Relaxed structures from a DFT study of the aqueous cleavage of the Si-O bond of Si(CH3)2(OH)-OH (a cluster model of a low-k organosilicate) by HF; 3 further explicit waters

They can include metastable forms and fragments. Learned potentials proposed many of the starting structures.

The reactants' complex (2 C, 1 F, 15 H, 5 O and 1 Si atoms, singlet), relaxed in B3LYP-D4 in a continuum of water:
24
pbc="F F F"
C 0.142 -1.905 -1.993
Si -0.502 -0.444 -1.055
C -1.794 0.522 -1.969
O 0.797 0.5 -0.654
O -1.126 -0.935 0.427
F 0.047 1.739 3.19
O 2.616 -0.526 1.146
O 0.307 2.778 0.683
O 0.367 -0.558 2.654
H 0.926 -2.426 -1.419
H 0.568 -1.592 -2.96
H -0.671 -2.622 -2.194
H -2.687 -0.1 -2.151
H -1.41 0.86 -2.945
H -2.105 1.408 -1.393
H 0.611 1.365 -0.194
H -1.927 -1.479 0.443
H -0.255 -0.751 1.905
H 2.065 -0.197 0.395
H 2.943 -1.394 0.862
H 0.167 2.486 1.611
H -0.533 3.181 0.415
H 0.189 0.712 2.968
H 1.264 -0.621 2.226

The products' complex (2 C, 1 F, 15 H, 5 O and 1 Si atoms, singlet), relaxed in B3LYP-D4 in a continuum of water:
24
pbc="F F F"
C 0.915 -1.356 2.246
Si -0.423 -0.974 1.032
C -2.102 -1.621 1.432
O -0.543 0.638 0.728
O 2.286 1.385 -2.155
F 0.032 -1.687 -0.386
O -1.845 1.473 -1.563
O 0.07 -0.086 -2.814
O 1.678 2.044 0.409
H 0.676 -0.913 3.227
H 1.881 -0.946 1.909
H 1.026 -2.445 2.377
H -2.822 -1.363 0.639
H -2.082 -2.717 1.543
H -2.461 -1.186 2.379
H 0.303 1.172 0.647
H 2.334 2.151 -2.748
H -1.486 1.21 -0.683
H -2.745 1.115 -1.586
H -0.669 0.476 -2.475
H 1.491 0.873 -2.455
H 0.13 -0.799 -2.155
H 1.957 1.831 -0.52
H 2.4 1.724 0.972

An intermediate (2 C, 1 F, 15 H, 5 O and 1 Si atoms, singlet), relaxed in B3LYP-D4 in a continuum of water:
24
pbc="F F F"
C -2.248 0.309 1.053
Si -0.373 0.451 1.11
C 0.458 2.126 1.314
O -0.231 0.499 -0.731
O 0.601 -0.978 0.98
F -0.334 0.138 2.869
O -0.875 -1.685 -2.114
O 1.44 -2.12 -1.061
O 2.135 0.218 -1.914
H -2.724 0.524 2.022
H -2.68 0.979 0.292
H -2.523 -0.72 0.764
H 0.109 2.844 0.554
H 1.546 2.008 1.165
H 0.302 2.564 2.311
H -0.693 1.269 -1.091
H 0.78 -1.381 1.842
H 1.121 -1.698 -0.14
H -1.614 -2.161 -1.706
H -0.786 -0.828 -1.601
H 0.556 -2.164 -1.566
H 1.906 -1.319 -1.484
H 2.846 0.647 -1.413
H 1.282 0.477 -1.454
